Relaxed structures from a DFT study of cyclo[CH2CH2CH2CHCH] adsorbed on Co/Si-terminated CoSi2(110)

They can include metastable forms and reference structures, such as a clean host or a free molecule. Learned potentials proposed many of the starting structures, and made any amorphous part.

A slab (C5Co30H8Si60), relaxed in rev-vdW-DF2 with the first 54 atoms held:
103
Lattice="11.3475 0 0 -3.7825 10.6985 0 0 0 25" pbc="T T F"
Co 0 0 6
Si 6.935 0.446 6
Si 9.456 1.337 6
Co 5.043 1.783 6
Si 0.63 2.229 6
Si 3.152 3.12 6
Co -1.261 3.566 6
Si 5.674 4.012 6
Si 8.195 4.904 6
Co 3.783 5.349 6
Si -0.63 5.795 6
Si 1.891 6.687 6
Co -2.522 7.132 6
Si 4.413 7.578 6
Si 6.935 8.47 6
Co 2.522 8.915 6
Si -1.891 9.361 6
Si 0.63 10.253 6
Si 1.261 0.446 7.891
Co 8.195 0.892 7.891
Si 3.783 1.337 7.891
Si 6.304 2.229 7.891
Co 1.891 2.675 7.891
Si 8.826 3.12 7.891
Si 0 4.012 7.891
Co 6.935 4.458 7.891
Si 2.522 4.904 7.891
Si 5.043 5.795 7.891
Co 0.63 6.241 7.891
Si 7.565 6.687 7.891
Si -1.261 7.578 7.891
Co 5.674 8.024 7.891
Si 1.261 8.47 7.891
Si 3.782 9.361 7.891
Co -0.63 9.807 7.891
Si 6.304 10.253 7.891
Co 0 0 9.783
Si 6.935 0.446 9.783
Si 9.456 1.337 9.783
Co 5.043 1.783 9.783
Si 0.63 2.229 9.783
Si 3.152 3.12 9.783
Co -1.261 3.566 9.783
Si 5.674 4.012 9.783
Si 8.195 4.904 9.783
Co 3.783 5.349 9.783
Si -0.63 5.795 9.783
Si 1.891 6.687 9.783
Co -2.522 7.132 9.783
Si 4.413 7.578 9.783
Si 6.935 8.47 9.783
Co 2.522 8.915 9.783
Si -1.891 9.361 9.783
Si 0.63 10.253 9.783
Si 1.27 0.451 11.649
Co 1.861 2.673 11.598
Co 6.935 4.455 11.577
Co 0.677 6.242 11.611
Si 1.237 8.471 11.641
Co -0.65 9.808 11.637
Co 8.19 0.913 11.703
Si 3.754 1.35 11.68
Si 6.271 2.251 11.696
Si 8.83 3.158 11.693
Si -0.005 4.037 11.684
Si 2.526 4.875 11.675
Si 5.046 5.78 11.725
Si 7.588 6.677 11.73
Si -1.217 7.561 11.663
Si 3.789 9.362 11.704
Si 6.296 10.244 11.702
Co 5.676 8.013 11.778
Co 0.071 0.054 13.478
Si 6.749 0.451 13.457
Si 9.579 1.453 13.47
Co 3.785 5.097 13.524
Co -2.315 6.942 13.526
Co 2.41 8.921 13.475
Co 4.929 1.912 13.564
Si 0.59 2.315 13.583
Si 2.894 3 13.64
Co -1.276 3.745 13.561
Si 5.822 4.043 13.577
Si 8.062 4.848 13.571
Si 1.973 6.604 13.59
Si 4.302 7.49 13.589
Si 7.098 8.451 13.583
Si -1.875 9.259 13.568
Si 0.563 10.328 13.567
Si -0.313 5.85 13.667
C 5.036 7.513 15.385
C 6.503 8.02 15.381
H 4.866 10.332 15.518
H 4.986 6.46 15.714
H 7.192 7.229 15.719
H 7.24 10.025 16.025
H 3.217 8.608 16.066
C 6.54 9.232 16.347
C 4.266 8.432 16.366
C 5.091 9.718 16.411
H 6.874 8.896 17.343
H 4.88 10.341 17.293
H 4.239 7.961 17.364

A slab (C5Co30H8Si60), relaxed in rev-vdW-DF2 with the first 54 atoms held:
103
Lattice="11.3475 0 0 -3.7825 10.6985 0 0 0 25" pbc="T T F"
Co 0 0 6
Si 6.935 0.446 6
Si 9.456 1.337 6
Co 5.043 1.783 6
Si 0.63 2.229 6
Si 3.152 3.12 6
Co -1.261 3.566 6
Si 5.674 4.012 6
Si 8.195 4.904 6
Co 3.783 5.349 6
Si -0.63 5.795 6
Si 1.891 6.687 6
Co -2.522 7.132 6
Si 4.413 7.578 6
Si 6.935 8.47 6
Co 2.522 8.915 6
Si -1.891 9.361 6
Si 0.63 10.253 6
Si 1.261 0.446 7.891
Co 8.195 0.892 7.891
Si 3.783 1.337 7.891
Si 6.304 2.229 7.891
Co 1.891 2.675 7.891
Si 8.826 3.12 7.891
Si 0 4.012 7.891
Co 6.935 4.458 7.891
Si 2.522 4.904 7.891
Si 5.043 5.795 7.891
Co 0.63 6.241 7.891
Si 7.565 6.687 7.891
Si -1.261 7.578 7.891
Co 5.674 8.024 7.891
Si 1.261 8.47 7.891
Si 3.782 9.361 7.891
Co -0.63 9.807 7.891
Si 6.304 10.253 7.891
Co 0 0 9.783
Si 6.935 0.446 9.783
Si 9.456 1.337 9.783
Co 5.043 1.783 9.783
Si 0.63 2.229 9.783
Si 3.152 3.12 9.783
Co -1.261 3.566 9.783
Si 5.674 4.012 9.783
Si 8.195 4.904 9.783
Co 3.783 5.349 9.783
Si -0.63 5.795 9.783
Si 1.891 6.687 9.783
Co -2.522 7.132 9.783
Si 4.413 7.578 9.783
Si 6.935 8.47 9.783
Co 2.522 8.915 9.783
Si -1.891 9.361 9.783
Si 0.63 10.253 9.783
Co 8.23 0.933 11.595
Co 6.897 4.418 11.594
Co 0.681 6.26 11.614
Co -0.68 9.783 11.616
Si 1.265 0.446 11.661
Si 3.78 1.293 11.686
Si 6.293 2.185 11.702
Co 1.891 2.671 11.678
Si 8.834 3.167 11.701
Si 0.003 4.051 11.685
Si 2.517 4.895 11.655
Si 5.041 5.796 11.709
Si 7.553 6.638 11.717
Si -1.239 7.543 11.673
Si 1.243 8.501 11.678
Si 3.794 9.415 11.709
Si 6.301 10.258 11.699
Co 5.674 8.028 11.782
Co 0.041 0.06 13.484
Si 9.487 1.452 13.537
Si 0.531 2.332 13.544
Si 3.251 3.005 13.547
Si 5.642 3.898 13.544
Co 3.729 5.27 13.481
Co -2.361 6.855 13.515
Co 2.384 9.179 13.52
Si 7.18 0.56 13.601
Co 5.086 1.545 13.573
Co -1.302 3.8 13.573
Si 7.949 4.786 13.602
Si 1.915 6.818 13.582
Si 4.243 7.636 13.584
Si 7.111 8.397 13.591
Si -1.909 9.22 13.587
Si -0.309 5.88 13.672
Si 0.32 10.158 13.669
C 4.973 7.621 15.37
C 6.463 8.073 15.377
H 4.916 6.561 15.68
H 7.091 7.258 15.778
H 6.323 10.225 15.79
H 3.764 9.374 15.915
C 6.522 9.282 16.337
C 4.248 8.512 16.41
H 7.508 9.385 16.815
H 3.459 7.962 16.944
C 5.373 9.023 17.32
H 5.086 9.918 17.891
H 5.666 8.239 18.04

A slab (C5Co30H8Si60), relaxed in rev-vdW-DF2 with the first 54 atoms held:
103
Lattice="11.3475 0 0 -3.7825 10.6985 0 0 0 25" pbc="T T F"
Co 0 0 6
Si 6.935 0.446 6
Si 9.456 1.337 6
Co 5.043 1.783 6
Si 0.63 2.229 6
Si 3.152 3.12 6
Co -1.261 3.566 6
Si 5.674 4.012 6
Si 8.195 4.904 6
Co 3.783 5.349 6
Si -0.63 5.795 6
Si 1.891 6.687 6
Co -2.522 7.132 6
Si 4.413 7.578 6
Si 6.935 8.47 6
Co 2.522 8.915 6
Si -1.891 9.361 6
Si 0.63 10.253 6
Si 1.261 0.446 7.891
Co 8.195 0.892 7.891
Si 3.783 1.337 7.891
Si 6.304 2.229 7.891
Co 1.891 2.675 7.891
Si 8.826 3.12 7.891
Si 0 4.012 7.891
Co 6.935 4.458 7.891
Si 2.522 4.904 7.891
Si 5.043 5.795 7.891
Co 0.63 6.241 7.891
Si 7.565 6.687 7.891
Si -1.261 7.578 7.891
Co 5.674 8.024 7.891
Si 1.261 8.47 7.891
Si 3.782 9.361 7.891
Co -0.63 9.807 7.891
Si 6.304 10.253 7.891
Co 0 0 9.783
Si 6.935 0.446 9.783
Si 9.456 1.337 9.783
Co 5.043 1.783 9.783
Si 0.63 2.229 9.783
Si 3.152 3.12 9.783
Co -1.261 3.566 9.783
Si 5.674 4.012 9.783
Si 8.195 4.904 9.783
Co 3.783 5.349 9.783
Si -0.63 5.795 9.783
Si 1.891 6.687 9.783
Co -2.522 7.132 9.783
Si 4.413 7.578 9.783
Si 6.935 8.47 9.783
Co 2.522 8.915 9.783
Si -1.891 9.361 9.783
Si 0.63 10.253 9.783
Co 1.857 2.668 11.599
Co 6.936 4.454 11.577
Co 0.679 6.244 11.612
Si 1.244 8.473 11.649
Co -0.648 9.81 11.644
Si 1.262 0.444 11.661
Co 8.188 0.917 11.675
Si 3.754 1.353 11.681
Si 6.271 2.248 11.699
Si 8.833 3.155 11.699
Si -0.008 4.036 11.687
Si 2.522 4.87 11.671
Si 5.048 5.775 11.722
Si 7.589 6.673 11.727
Si -1.212 7.564 11.659
Si 3.792 9.37 11.703
Si 6.287 10.248 11.7
Co 5.675 8.012 11.778
Co 0.045 0.046 13.484
Si 6.792 0.476 13.486
Si 9.527 1.44 13.503
Co 3.785 5.075 13.519
Co -2.306 6.936 13.519
Co 2.43 8.932 13.478
Co 4.927 1.924 13.567
Si 0.57 2.303 13.574
Co -1.278 3.746 13.567
Si 5.83 4.048 13.582
Si 8.062 4.849 13.572
Si 1.977 6.605 13.59
Si 4.302 7.459 13.586
Si 7.112 8.431 13.58
Si -1.882 9.263 13.564
Si 0.59 10.341 13.553
Si 2.878 2.983 13.652
Si -0.304 5.842 13.673
C 5.029 7.526 15.371
C 6.505 8.018 15.365
H 4.989 6.488 15.746
H 7.164 7.211 15.73
H 3.842 9.323 15.81
H 6.387 10.168 15.813
C 4.277 8.46 16.349
C 6.553 9.213 16.349
H 3.447 7.945 16.856
H 7.527 9.293 16.855
C 5.373 8.962 17.296
H 5.076 9.86 17.858
H 5.634 8.175 18.024

A slab (C5Co30H8Si60), relaxed in rev-vdW-DF2 with the first 54 atoms held:
103
Lattice="11.3475 0 0 -3.7825 10.6985 0 0 0 25" pbc="T T F"
Co 0 0 6
Si 6.935 0.446 6
Si 9.456 1.337 6
Co 5.043 1.783 6
Si 0.63 2.229 6
Si 3.152 3.12 6
Co -1.261 3.566 6
Si 5.674 4.012 6
Si 8.195 4.904 6
Co 3.783 5.349 6
Si -0.63 5.795 6
Si 1.891 6.687 6
Co -2.522 7.132 6
Si 4.413 7.578 6
Si 6.935 8.47 6
Co 2.522 8.915 6
Si -1.891 9.361 6
Si 0.63 10.253 6
Si 1.261 0.446 7.891
Co 8.195 0.892 7.891
Si 3.783 1.337 7.891
Si 6.304 2.229 7.891
Co 1.891 2.675 7.891
Si 8.826 3.12 7.891
Si 0 4.012 7.891
Co 6.935 4.458 7.891
Si 2.522 4.904 7.891
Si 5.043 5.795 7.891
Co 0.63 6.241 7.891
Si 7.565 6.687 7.891
Si -1.261 7.578 7.891
Co 5.674 8.024 7.891
Si 1.261 8.47 7.891
Si 3.782 9.361 7.891
Co -0.63 9.807 7.891
Si 6.304 10.253 7.891
Co 0 0 9.783
Si 6.935 0.446 9.783
Si 9.456 1.337 9.783
Co 5.043 1.783 9.783
Si 0.63 2.229 9.783
Si 3.152 3.12 9.783
Co -1.261 3.566 9.783
Si 5.674 4.012 9.783
Si 8.195 4.904 9.783
Co 3.783 5.349 9.783
Si -0.63 5.795 9.783
Si 1.891 6.687 9.783
Co -2.522 7.132 9.783
Si 4.413 7.578 9.783
Si 6.935 8.47 9.783
Co 2.522 8.915 9.783
Si -1.891 9.361 9.783
Si 0.63 10.253 9.783
Co 8.244 0.916 11.614
Co 6.884 4.44 11.614
Co 0.667 6.279 11.592
Co -0.667 9.764 11.597
Si 1.261 0.439 11.699
Si 3.774 1.284 11.705
Si 6.322 2.199 11.677
Si 8.805 3.157 11.673
Si 0.012 4.055 11.72
Si 2.524 4.9 11.708
Si 5.045 5.801 11.661
Si 7.561 6.648 11.685
Si -1.271 7.53 11.701
Co 5.672 8.025 11.676
Si 1.273 8.51 11.7
Si 3.786 9.405 11.686
Si 6.301 10.252 11.662
Co 1.895 2.669 11.787
Co 5.181 1.521 13.521
Co 9.927 3.836 13.518
Co 3.83 5.421 13.485
Si 1.918 6.801 13.544
Si 4.317 7.684 13.545
Si 7.028 8.366 13.543
Si -1.929 9.249 13.534
Co 7.523 10.638 13.489
Si 9.476 1.477 13.583
Si 0.47 2.29 13.595
Si 3.32 3.036 13.597
Si 5.647 3.882 13.579
Si -0.389 5.912 13.599
Co 8.864 6.902 13.573
Co 2.483 9.149 13.572
Si 0.398 10.143 13.585
Si 7.246 0.539 13.669
Si 7.876 4.816 13.67
C 1.086 2.673 15.391
C 2.558 3.163 15.379
H 2.603 4.249 15.589
H 0.418 3.479 15.741
H 2.805 0.372 15.777
H 0.418 0.63 15.997
H 4.356 2.19 16.256
C 1.035 1.469 16.372
C 3.289 2.36 16.479
C 2.495 1.056 16.585
H 0.579 1.794 17.322
H 3.238 2.918 17.43
H 2.656 0.529 17.537

A slab (C5Co30H8Si60), relaxed in rev-vdW-DF2 with the first 54 atoms held:
103
Lattice="11.3475 0 0 -3.7825 10.6985 0 0 0 25" pbc="T T F"
Co 0 0 6
Si 6.935 0.446 6
Si 9.456 1.337 6
Co 5.043 1.783 6
Si 0.63 2.229 6
Si 3.152 3.12 6
Co -1.261 3.566 6
Si 5.674 4.012 6
Si 8.195 4.904 6
Co 3.783 5.349 6
Si -0.63 5.795 6
Si 1.891 6.687 6
Co -2.522 7.132 6
Si 4.413 7.578 6
Si 6.935 8.47 6
Co 2.522 8.915 6
Si -1.891 9.361 6
Si 0.63 10.253 6
Si 1.261 0.446 7.891
Co 8.195 0.892 7.891
Si 3.783 1.337 7.891
Si 6.304 2.229 7.891
Co 1.891 2.675 7.891
Si 8.826 3.12 7.891
Si 0 4.012 7.891
Co 6.935 4.458 7.891
Si 2.522 4.904 7.891
Si 5.043 5.795 7.891
Co 0.63 6.241 7.891
Si 7.565 6.687 7.891
Si -1.261 7.578 7.891
Co 5.674 8.024 7.891
Si 1.261 8.47 7.891
Si 3.782 9.361 7.891
Co -0.63 9.807 7.891
Si 6.304 10.253 7.891
Co 0 0 9.783
Si 6.935 0.446 9.783
Si 9.456 1.337 9.783
Co 5.043 1.783 9.783
Si 0.63 2.229 9.783
Si 3.152 3.12 9.783
Co -1.261 3.566 9.783
Si 5.674 4.012 9.783
Si 8.195 4.904 9.783
Co 3.783 5.349 9.783
Si -0.63 5.795 9.783
Si 1.891 6.687 9.783
Co -2.522 7.132 9.783
Si 4.413 7.578 9.783
Si 6.935 8.47 9.783
Co 2.522 8.915 9.783
Si -1.891 9.361 9.783
Si 0.63 10.253 9.783
Co 1.886 2.647 11.603
Co 0.644 6.245 11.613
Co -0.652 9.82 11.61
Co 8.214 0.883 11.707
Si 3.783 1.335 11.702
Si 6.293 2.221 11.69
Si 8.829 3.139 11.674
Si 0.01 4.015 11.671
Co 6.918 4.458 11.678
Si 2.524 4.881 11.692
Si 5.024 5.808 11.693
Si 7.575 6.684 11.676
Si -1.257 7.578 11.676
Co 5.684 8.042 11.673
Si 1.248 8.483 11.689
Si 3.767 9.349 11.696
Si 6.353 10.26 11.745
Si 1.215 0.431 11.779
Si 6.829 0.417 13.478
Si 9.546 1.394 13.456
Co -1.228 3.583 13.533
Si 5.605 3.984 13.495
Si 8.263 4.919 13.497
Si -0.59 5.822 13.532
Si 1.838 6.665 13.547
Co -2.509 7.14 13.538
Si 4.367 7.559 13.524
Si 6.986 8.488 13.508
Si -1.8 9.344 13.548
Co 5.011 1.775 13.568
Si 0.7 2.267 13.567
Si 3.062 3.099 13.588
Co 3.759 5.339 13.557
Co 2.493 8.905 13.562
Si 0.553 10.219 13.585
Co 0 0.016 13.817
C 0.421 0.579 15.861
H 1.505 0.698 15.926
H 8.851 1.157 15.854
H 7.991 9.095 15.933
C 7.384 10 15.853
H -0.554 2.558 16.136
H 5.245 9.461 16.087
C -0.483 1.557 16.599
C 6.046 10.043 16.57
C 9.504 0.842 16.69
H 8.954 1.089 17.609
H -0.05 1.706 17.605
H 6.201 9.599 17.571
